Relaxed crystal structures

ZrPt3 (P63/mmc), relaxed in r2SCAN:
{"group": "P6_3/mmc", "cell": {"a": 5.686, "c": 9.302}, "sites": [["Zr", "2a", 0, 0, 0], ["Zr", "2c", "1/3", "2/3", 0.25], ["Pt", "6g", 0.5, 0, 0], ["Pt", "6h", 0.83, 0.66, 0.25]]}

ZrBe3 (Pmmn), relaxed in r2SCAN:
{"group": "Pmmn", "origin": 2, "cell": {"a": 3.622, "b": 5.235, "c": 5.098}, "sites": [["Zr", "2a", 0.25, 0.25, 0.1106], ["Be", "2b", 0.25, 0.75, 0.3113], ["Be", "4e", 0.25, 0.0326, 0.6172]]}

Tm3Zr (P21/m), relaxed in r2SCAN:
{"group": "P2_1/m", "cell": {"a": 8.101, "b": 3.46, "c": 8.143, "beta": 95.58}, "sites": [["Tm", "2e", 0.0839, 0.25, 0.1785], ["Tm", "2e", 0.5802, 0.25, 0.6616], ["Tm", "2e", 0.6732, 0.25, 0.0929], ["Zr", "2e", 0.1546, 0.25, 0.5753]]}

Tm3Zr (P63/mmc), relaxed in r2SCAN:
{"group": "P6_3/mmc", "cell": {"a": 6.926, "c": 5.423}, "sites": [["Zr", "2c", "1/3", "2/3", 0.25], ["Tm", "6h", 0.8308, 0.6616, 0.25]]}

ZrPd3 (P63/mmc), relaxed in r2SCAN:
{"group": "P6_3/mmc", "cell": {"a": 5.646, "c": 9.279}, "sites": [["Zr", "2a", 0, 0, 0], ["Zr", "2c", "1/3", "2/3", 0.25], ["Pd", "6g", 0.5, 0, 0], ["Pd", "6h", 0.8304, 0.6608, 0.25]]}
